Relaxed surfaces of Ba2Ru7O18 (P-1)

Miller indices refer to the conventional cell with roughly a = 6.8 Å, b = 7.2 Å, c = 7.5 Å, alpha = 93.3°, beta = 93.8°, gamma = 115.9°. A slab's termination, or an adsorbate's site, needn't be the most stable one. Unless it was free, the lattice is the bulk crystal's, which may come from another functional.

A (010) slab (8 Ba, 72 O and 28 Ru atoms), relaxed in RPBE:
108
Lattice="9.9571 0 0 -1.2287 10.625 0 0 0 28.897" pbc="T T F"
O 2.309 4.1 6.694
O 1.49 1.29 7.705
Ru 2.055 3.097 8.025
O 0.262 9.264 8.555
O 3.579 2.154 8.74
O 5.956 4.132 8.664
Ru 2.511 0.194 8.906
O 8.024 7.193 8.869
Ru 7.041 5.618 8.983
O 6.172 1.229 9.158
O 0.747 6.468 9.209
O 2.853 9.914 9.187
O 8.553 4.519 9.282
O 1.171 3.568 9.581
O 5.478 9.072 9.641
Ru -0.449 7.994 9.716
Ru 5.158 2.779 9.757
Ba 8.822 1.697 10.193
Ba 3.292 7.053 10.216
Ru 4.467 10.375 10.326
Ru 0.086 5.06 10.355
O 6.103 6.136 10.544
O 1.825 0.691 10.572
O 4.209 4.168 10.832
O 8.568 9.4 10.782
O 4.74 1.425 11.242
O 6.55 3.169 11.167
O 0.914 8.441 11.155
O 9.149 6.609 11.255
O 7.077 0.389 11.635
O 1.569 5.688 11.65
O -0.42 3.849 11.816
O 3.766 9.276 11.774
Ru 5.63 4.838 12.011
Ru -0.018 10.082 11.997
Ba 6.621 8.335 12.439
Ba 2.288 3.009 12.473
O 0.121 0.927 12.662
Ru 6.145 1.805 12.657
O 4.579 6.339 12.691
Ru 0.593 7.055 12.655
O 7.224 5.09 12.902
O 1.541 10.406 12.953
O 5.095 3.385 13.378
O -0.53 8.629 13.356
O 7.828 2.32 13.576
Ru 8.735 4.235 13.578
O 2.236 7.644 13.597
Ru 3.091 9.623 13.595
O 5.399 0.555 13.87
O -0.118 5.801 13.89
Ru 9.313 1.266 14.443
O 0.113 3.099 14.427
O 4.476 8.49 14.377
O 2.989 4.811 14.468
Ru 3.747 6.643 14.452
O 7.355 10.044 14.517
O 3.221 2.108 15.005
O 7.661 7.355 15.024
O 0.867 0.266 15.298
Ru 4.325 3.675 15.316
O 5.231 5.59 15.318
Ru 8.74 8.912 15.299
O 7.965 4.525 15.516
O 2.404 9.905 15.539
O 0.333 8.129 15.941
O 5.835 2.819 15.993
Ru 2.51 0.854 16.24
O 8.481 1.571 16.204
Ru 6.914 6.104 16.237
O 2.982 6.983 16.232
Ba 0.815 4.9 16.421
Ba 5.21 10.199 16.455
Ru 7.43 3.071 16.884
Ru 1.892 8.453 16.898
O 3.523 4.06 17.079
O 8.065 9.258 17.121
O 1.534 2.221 17.245
O 5.983 7.521 17.26
O 3.911 1.3 17.64
O 6.509 4.741 17.728
O 8.32 6.484 17.653
O 0.96 10.094 17.739
O 8.851 3.741 18.063
O 3.264 9.135 18.112
O 1.278 7.218 18.323
O 6.957 1.773 18.351
Ru 3.017 2.849 18.54
Ru 7.364 8.16 18.569
Ba 9.767 0.857 18.678
Ba 4.238 6.212 18.702
Ru 7.902 5.131 19.137
Ru 2.323 10.54 19.178
O 1.932 4.341 19.314
O 6.353 9.463 19.254
O 4.507 3.39 19.612
O 2.356 1.441 19.685
O 6.888 6.68 19.737
O -0.978 8.621 19.707
Ru 6.019 2.291 19.912
O 5.036 0.717 20.025
Ru 0.592 7.715 19.989
O 7.104 3.778 20.23
O -0.476 5.756 20.154
O 1.612 9.27 20.34
Ru 1.047 4.813 20.87
O 1.613 6.619 21.19
O 0.794 3.809 22.2

A (010) slab with H added as an adsorbate (8 Ba, 1 H, 72 O and 28 Ru atoms), relaxed in RPBE with the first 79 atoms held:
109
Lattice="9.9571 0 0 -1.2287 10.625 0 0 0 28.897" pbc="T T F"
O 2.309 4.1 5.444
O 1.49 1.29 6.455
Ru 2.055 3.097 6.775
O 0.262 9.264 7.305
O 5.956 4.132 7.414
O 3.579 2.154 7.49
O 8.024 7.193 7.619
Ru 2.511 0.194 7.656
Ru 7.041 5.618 7.733
O 6.172 1.229 7.908
O 2.853 9.914 7.937
O 8.553 4.519 8.032
O 0.747 6.468 7.959
O 1.171 3.568 8.331
O 5.478 9.072 8.391
Ru 5.158 2.779 8.507
Ru -0.449 7.994 8.466
Ba 8.822 1.697 8.943
Ba 3.292 7.053 8.966
Ru 0.086 5.06 9.105
Ru 4.467 10.375 9.076
O 1.825 0.691 9.322
O 6.103 6.136 9.294
O 8.568 9.4 9.532
O 4.209 4.168 9.582
O 6.55 3.169 9.917
O 0.914 8.441 9.905
O 4.74 1.425 9.992
O 9.149 6.609 10.005
O 7.077 0.389 10.385
O 1.569 5.688 10.4
O 3.766 9.276 10.524
O -0.42 3.849 10.566
Ru -0.018 10.082 10.747
Ru 5.63 4.838 10.761
Ba 2.288 3.009 11.223
Ba 6.621 8.335 11.189
O 0.121 0.927 11.412
Ru 6.145 1.805 11.407
O 4.579 6.339 11.441
Ru 0.593 7.055 11.405
O 7.224 5.09 11.652
O 1.541 10.406 11.703
O 5.095 3.385 12.128
O -0.53 8.629 12.106
O 7.828 2.32 12.326
Ru 8.735 4.235 12.328
O 2.236 7.644 12.347
Ru 3.091 9.623 12.345
O 5.399 0.555 12.62
O -0.118 5.801 12.64
O 4.476 8.49 13.127
Ru 9.313 1.266 13.193
O 0.113 3.099 13.177
O 2.989 4.811 13.218
Ru 3.747 6.643 13.202
O 7.355 10.044 13.267
O 3.221 2.108 13.755
O 7.661 7.355 13.774
O 0.867 0.266 14.048
Ru 8.74 8.912 14.049
Ru 4.325 3.675 14.066
O 5.231 5.59 14.068
O 7.965 4.525 14.266
O 2.404 9.905 14.289
O 5.835 2.819 14.743
O 0.333 8.129 14.691
Ru 2.51 0.854 14.99
O 8.481 1.571 14.954
Ru 6.914 6.104 14.987
O 2.982 6.983 14.982
Ba 0.815 4.9 15.171
Ba 5.21 10.199 15.205
Ru 7.43 3.071 15.634
Ru 1.892 8.453 15.648
O 3.523 4.06 15.829
O 8.065 9.258 15.871
O 1.534 2.221 15.995
O 5.983 7.521 16.01
O 3.912 1.292 16.391
O 8.312 6.495 16.433
O 6.51 4.731 16.485
O 0.961 10.089 16.491
O 8.848 3.764 16.826
O 3.266 9.125 16.871
O 6.953 1.811 17.106
O 1.286 7.204 17.066
Ru 3.006 2.836 17.288
Ru 7.431 8.074 17.281
Ba 9.769 0.842 17.422
Ba 4.234 6.168 17.422
Ru 7.888 5.1 17.927
Ru 2.323 10.538 17.934
O 6.396 9.659 17.985
O 1.91 4.316 18.055
O 2.355 1.421 18.442
O 4.491 3.374 18.372
O -0.977 8.539 18.435
O 6.824 6.668 18.487
Ru 6.009 2.294 18.664
Ru 0.619 7.688 18.746
O 5.061 0.679 18.78
H 5.862 9.476 18.774
O -0.482 5.719 18.942
O 7.087 3.794 19.041
O 1.609 9.258 19.095
Ru 1.056 4.78 19.631
O 1.643 6.581 19.934
O 0.827 3.77 20.963

A (010) slab with H added as an adsorbate (8 Ba, 1 H, 72 O and 28 Ru atoms, net moment 3 μB), relaxed in r2SCAN with the first 31 atoms held:
109
Lattice="9.7194 0 0 -1.0739 10.4345 0 0 0 28.7534" pbc="T T F"
O 2.272 4.035 5.513
O 1.181 1.465 6.725
Ru 1.992 3.147 6.887
O 0.341 9.141 7.315
O 3.474 2.119 7.498
O 5.865 4.055 7.5
Ru 2.43 0.226 7.631
O 7.847 7.223 7.591
Ru 6.983 5.51 7.811
O 8.52 4.535 7.94
O 6.078 1.272 7.961
O 0.785 6.469 8.027
O 2.901 9.778 8.106
O 1.265 3.649 8.488
Ru -0.405 7.918 8.512
O 5.462 8.929 8.534
Ru 5.023 2.751 8.559
Ba 8.69 1.701 8.843
Ba 3.323 7.058 8.966
Ru 0.202 5.055 9.239
Ru 4.45 10.25 9.167
O 1.751 0.803 9.306
O 6.015 6.088 9.281
O 8.433 9.345 9.515
O 4.088 4.173 9.565
O 6.436 3.192 9.927
O 1.02 8.423 9.939
O 4.562 1.475 10.048
O 8.942 6.567 10.049
O 6.931 0.483 10.409
O 1.604 5.682 10.468
O 9.305 3.845 10.581
O 3.877 9.084 10.622
Ru 5.495 4.826 10.744
Ru 0.106 10.022 10.721
Ba 6.525 8.234 11.178
Ba 2.269 2.934 11.257
O 0.119 0.979 11.425
Ru 6.023 1.858 11.415
O 4.471 6.323 11.423
Ru 0.65 7.058 11.438
O 7.049 5.132 11.671
O 1.638 10.379 11.723
O 4.967 3.394 12.095
O -0.439 8.587 12.06
O 7.625 2.405 12.367
Ru 8.541 4.265 12.363
O 2.23 7.639 12.383
Ru 3.148 9.514 12.381
O 5.302 0.635 12.631
O -0.085 5.821 12.623
Ru 9.096 1.362 13.205
O 0.178 3.16 13.154
O 2.923 4.794 13.226
Ru 3.731 6.589 13.168
O 4.508 8.413 13.158
O 7.242 9.966 13.23
O 7.53 7.309 13.735
O 3.167 2.138 13.772
O 0.875 0.311 14.01
Ru 4.275 3.68 14.009
O 5.201 5.544 13.997
Ru 8.603 8.868 13.993
O 7.848 4.546 14.273
O 2.461 9.803 14.311
O 0.4 7.995 14.64
O 5.758 2.801 14.697
Ru 6.8 6.096 14.95
Ru 2.448 0.894 14.961
O 8.346 1.62 14.951
O 3 6.961 14.963
Ba 0.825 5.007 15.121
Ba 5.236 10.15 15.171
Ru 7.311 3.115 15.625
Ru 1.931 8.362 15.629
O 3.555 4.18 15.805
O 7.913 9.277 15.776
O 5.905 7.479 15.945
O 1.52 2.252 15.979
O 3.863 1.376 16.348
O 8.261 6.468 16.325
O 6.368 4.758 16.431
O 1.01 9.971 16.46
O 8.714 3.762 16.811
O 3.361 9.044 16.821
O 1.319 7.185 17.042
O 6.798 1.851 17.097
Ru 2.956 2.963 17.103
Ru 7.317 8.121 17.218
Ba 9.43 0.91 17.413
Ba 4.16 6.291 17.493
O 1.837 4.455 17.749
Ru 7.773 5.186 17.805
O 6.309 9.45 17.848
Ru 2.463 10.417 17.827
O 6.715 6.664 18.407
O 8.827 8.577 18.419
O 2.231 1.513 18.513
O 4.255 3.383 18.466
Ru 5.827 2.437 18.57
Ru 0.663 7.673 18.706
O 4.927 0.725 18.813
O 6.932 3.896 18.879
O -0.409 5.786 18.855
O 1.761 9.168 18.999
H 2.475 1.764 19.413
Ru 1.115 4.772 19.4
O 1.721 6.52 19.816
O 0.959 3.634 20.614

A (010) slab with H added as an adsorbate (8 Ba, 1 H, 72 O and 28 Ru atoms, net moment 3 μB), relaxed in r2SCAN with the first 31 atoms held:
109
Lattice="9.7194 0 0 -1.0739 10.4345 0 0 0 28.7534" pbc="T T F"
O 2.272 4.035 5.513
O 1.181 1.465 6.725
Ru 1.992 3.147 6.887
O 0.341 9.141 7.315
O 3.474 2.119 7.498
O 5.865 4.055 7.5
Ru 2.43 0.226 7.631
O 7.847 7.223 7.591
Ru 6.983 5.51 7.811
O 8.52 4.535 7.94
O 6.078 1.272 7.961
O 0.785 6.469 8.027
O 2.901 9.778 8.106
O 1.265 3.649 8.488
Ru -0.405 7.918 8.512
O 5.462 8.929 8.534
Ru 5.023 2.751 8.559
Ba 8.69 1.701 8.843
Ba 3.323 7.058 8.966
Ru 0.202 5.055 9.239
Ru 4.45 10.25 9.167
O 1.751 0.803 9.306
O 6.015 6.088 9.281
O 8.433 9.345 9.515
O 4.088 4.173 9.565
O 6.436 3.192 9.927
O 1.02 8.423 9.939
O 4.562 1.475 10.048
O 8.942 6.567 10.049
O 6.931 0.483 10.409
O 1.604 5.682 10.468
O 9.302 3.845 10.579
O 3.88 9.082 10.624
Ru 5.493 4.827 10.747
Ru 0.105 10.022 10.72
Ba 6.522 8.236 11.183
Ba 2.27 2.935 11.252
O 0.113 0.978 11.418
Ru 6.021 1.858 11.414
O 4.477 6.321 11.429
Ru 0.652 7.059 11.437
O 7.047 5.139 11.677
O 1.64 10.375 11.719
O 4.969 3.396 12.099
O -0.446 8.585 12.059
O 7.623 2.407 12.364
Ru 8.542 4.268 12.359
O 2.232 7.639 12.385
Ru 3.15 9.512 12.383
O 5.306 0.632 12.632
O -0.082 5.821 12.621
O 0.174 3.156 13.147
Ru 9.089 1.361 13.201
O 2.922 4.793 13.217
Ru 3.729 6.591 13.179
O 4.505 8.411 13.172
O 7.241 9.967 13.237
O 3.175 2.131 13.743
O 7.524 7.313 13.765
O 0.875 0.308 13.986
Ru 4.27 3.681 14.01
O 5.197 5.545 14.02
Ru 8.606 8.863 13.986
O 7.853 4.554 14.269
O 2.466 9.805 14.307
O 0.404 8.007 14.636
O 5.758 2.803 14.685
Ru 2.442 0.903 14.944
O 8.343 1.62 14.946
Ru 6.804 6.082 14.971
O 2.985 6.929 14.972
Ba 0.851 4.981 15.118
Ba 5.202 10.174 15.203
Ru 7.311 3.118 15.613
Ru 1.937 8.374 15.63
O 3.521 4.123 15.807
O 7.928 9.287 15.778
O 1.493 2.269 15.898
O 5.912 7.469 16.007
O 3.879 1.361 16.306
O 6.367 4.757 16.436
O 8.248 6.469 16.367
O 1.011 9.969 16.44
O 8.74 3.751 16.789
O 3.319 9.034 16.838
O 1.308 7.172 17.041
O 6.806 1.86 17.085
Ru 2.924 2.903 17.147
Ru 7.33 8.159 17.184
Ba 9.502 0.951 17.428
Ba 4.104 6.218 17.432
O 1.773 4.369 17.83
Ru 7.817 5.122 17.798
Ru 3.496 0.037 17.854
O 6.353 9.485 17.863
O 2.313 1.48 18.342
O 4.295 3.433 18.44
O 8.832 8.585 18.426
Ru 5.827 2.446 18.555
O 6.646 6.717 18.579
O 4.998 0.697 18.706
Ru 0.668 7.684 18.698
O 6.968 3.89 18.91
O -0.427 5.807 18.88
O 1.694 9.224 19.003
Ru 1.1 4.808 19.478
H 6.96 6.981 19.452
O 1.709 6.565 19.837
O 0.848 3.733 20.727

A (010) slab with H added as an adsorbate (8 Ba, 1 H, 72 O and 28 Ru atoms, net moment 3 μB), relaxed in r2SCAN with the first 31 atoms held:
109
Lattice="9.7194 0 0 -1.0739 10.4345 0 0 0 28.7534" pbc="T T F"
O 2.272 4.035 5.513
O 1.181 1.465 6.725
Ru 1.992 3.147 6.887
O 0.341 9.141 7.315
O 3.474 2.119 7.498
O 5.865 4.055 7.5
Ru 2.43 0.226 7.631
O 7.847 7.223 7.591
Ru 6.983 5.51 7.811
O 8.52 4.535 7.94
O 6.078 1.272 7.961
O 0.785 6.469 8.027
O 2.901 9.778 8.106
O 1.265 3.649 8.488
Ru -0.405 7.918 8.512
O 5.462 8.929 8.534
Ru 5.023 2.751 8.559
Ba 8.69 1.701 8.843
Ba 3.323 7.058 8.966
Ru 0.202 5.055 9.239
Ru 4.45 10.25 9.167
O 1.751 0.803 9.306
O 6.015 6.088 9.281
O 8.433 9.345 9.515
O 4.088 4.173 9.565
O 6.436 3.192 9.927
O 1.02 8.423 9.939
O 4.562 1.475 10.048
O 8.942 6.567 10.049
O 6.931 0.483 10.409
O 1.604 5.682 10.468
O 9.301 3.847 10.581
O 3.877 9.082 10.621
Ru 5.496 4.827 10.744
Ru 0.104 10.023 10.721
Ba 6.522 8.239 11.18
Ba 2.271 2.932 11.254
O 0.114 0.979 11.422
Ru 6.022 1.859 11.414
O 4.474 6.324 11.426
Ru 0.651 7.058 11.435
O 7.048 5.138 11.675
O 1.637 10.374 11.721
O 4.97 3.394 12.097
O -0.446 8.586 12.061
O 7.624 2.407 12.368
Ru 8.543 4.271 12.362
O 2.229 7.638 12.383
Ru 3.147 9.508 12.381
O 5.302 0.631 12.626
O -0.08 5.823 12.623
Ru 9.094 1.363 13.206
O 0.177 3.161 13.15
O 2.927 4.785 13.222
Ru 3.73 6.587 13.171
O 4.506 8.41 13.16
O 7.237 9.971 13.248
O 3.189 2.121 13.742
O 7.52 7.319 13.737
O 0.876 0.306 13.996
Ru 4.277 3.675 14.011
O 5.199 5.542 14.004
Ru 8.612 8.868 13.986
O 7.859 4.571 14.277
O 2.466 9.793 14.312
O 0.406 7.998 14.638
O 5.775 2.804 14.686
Ru 2.454 0.895 14.947
Ru 6.788 6.103 14.942
O 8.356 1.631 14.957
O 2.995 6.942 14.961
Ba 0.865 4.974 15.118
Ba 5.196 10.195 15.163
Ru 7.32 3.134 15.621
Ru 1.939 8.356 15.646
O 3.536 4.125 15.81
O 7.924 9.23 15.798
O 1.503 2.266 15.891
O 5.888 7.491 15.959
O 3.899 1.357 16.303
O 6.377 4.771 16.434
O 8.226 6.53 16.369
O 1.01 9.952 16.438
O 8.712 3.805 16.818
O 3.343 9.033 16.841
O 1.324 7.175 17.046
O 6.81 1.882 17.088
Ru 2.936 2.892 17.144
Ru 7.31 8.088 17.198
Ba 9.516 0.942 17.406
Ba 4.132 6.183 17.456
Ru 3.504 0.034 17.85
O 1.774 4.346 17.814
Ru 7.772 5.182 17.832
O 6.284 9.625 17.849
O 2.312 1.467 18.334
O 6.688 6.686 18.405
O 8.803 8.518 18.379
H 5.505 9.55 18.417
O 4.273 3.391 18.471
Ru 5.832 2.434 18.569
Ru 0.674 7.687 18.715
O 5.02 0.667 18.767
O 6.928 3.902 18.903
O -0.412 5.787 18.868
O 1.725 9.203 19.013
Ru 1.095 4.762 19.464
O 1.741 6.512 19.789
O 0.881 3.722 20.741

A (010) slab with H added as an adsorbate (8 Ba, 1 H, 72 O and 28 Ru atoms, net moment 3 μB), relaxed in r2SCAN with the first 31 atoms held:
109
Lattice="9.7194 0 0 -1.0739 10.4345 0 0 0 28.7534" pbc="T T F"
O 2.272 4.035 5.513
O 1.181 1.465 6.725
Ru 1.992 3.147 6.887
O 0.341 9.141 7.315
O 3.474 2.119 7.498
O 5.865 4.055 7.5
Ru 2.43 0.226 7.631
O 7.847 7.223 7.591
Ru 6.983 5.51 7.811
O 8.52 4.535 7.94
O 6.078 1.272 7.961
O 0.785 6.469 8.027
O 2.901 9.778 8.106
O 1.265 3.649 8.488
Ru -0.405 7.918 8.512
O 5.462 8.929 8.534
Ru 5.023 2.751 8.559
Ba 8.69 1.701 8.843
Ba 3.323 7.058 8.966
Ru 0.202 5.055 9.239
Ru 4.45 10.25 9.167
O 1.751 0.803 9.306
O 6.015 6.088 9.281
O 8.433 9.345 9.515
O 4.088 4.173 9.565
O 6.436 3.192 9.927
O 1.02 8.423 9.939
O 4.562 1.475 10.048
O 8.942 6.567 10.049
O 6.931 0.483 10.409
O 1.604 5.682 10.468
O 9.301 3.849 10.582
O 3.879 9.082 10.621
Ru 5.496 4.827 10.744
Ru 0.104 10.023 10.721
Ba 6.524 8.238 11.178
Ba 2.272 2.934 11.254
O 0.118 0.982 11.421
Ru 6.023 1.858 11.414
O 4.473 6.322 11.422
Ru 0.649 7.059 11.437
O 7.047 5.138 11.677
O 1.638 10.376 11.719
O 4.972 3.394 12.101
O -0.443 8.589 12.061
O 7.626 2.409 12.366
Ru 8.542 4.272 12.364
O 2.229 7.637 12.382
Ru 3.146 9.508 12.379
O 5.303 0.629 12.627
O -0.083 5.825 12.626
O 0.182 3.166 13.15
Ru 9.098 1.369 13.205
O 2.932 4.78 13.228
Ru 3.728 6.581 13.168
O 4.5 8.406 13.163
O 7.239 9.977 13.228
O 3.189 2.125 13.741
O 7.512 7.327 13.738
O 0.878 0.316 14.001
Ru 4.289 3.675 14.015
O 5.199 5.542 14.001
Ru 8.6 8.877 13.991
O 7.855 4.566 14.276
O 2.455 9.793 14.303
O 0.39 8.001 14.635
O 5.784 2.8 14.694
Ru 2.459 0.903 14.943
Ru 6.792 6.111 14.949
O 8.364 1.635 14.954
O 2.983 6.921 14.96
Ba 0.858 4.972 15.127
Ba 5.222 10.173 15.154
Ru 7.332 3.133 15.621
Ru 1.93 8.343 15.621
O 3.553 4.107 15.825
O 7.892 9.297 15.782
O 1.521 2.264 15.925
O 5.879 7.495 15.942
O 3.912 1.351 16.307
O 8.238 6.528 16.331
O 6.373 4.774 16.433
O 0.999 9.953 16.438
O 8.712 3.804 16.821
O 3.335 9.019 16.806
O 1.3 7.17 17.037
O 6.856 1.872 17.123
Ru 2.966 2.891 17.161
Ru 7.272 8.153 17.212
Ba 9.523 0.91 17.42
Ba 4.145 6.246 17.462
O 1.815 4.356 17.844
Ru 7.784 5.228 17.795
Ru 2.4 10.431 17.8
O 6.235 9.48 17.869
O 2.378 1.46 18.362
O 6.699 6.687 18.398
O 8.791 8.579 18.406
O 4.295 3.327 18.512
H 4.797 10.363 18.534
Ru 5.914 2.508 18.58
Ru 0.634 7.673 18.695
O 5.147 0.557 18.771
O -0.408 5.808 18.842
O 6.961 3.964 18.928
O 1.689 9.188 18.953
Ru 1.086 4.779 19.471
O 1.7 6.536 19.819
O 0.854 3.729 20.737
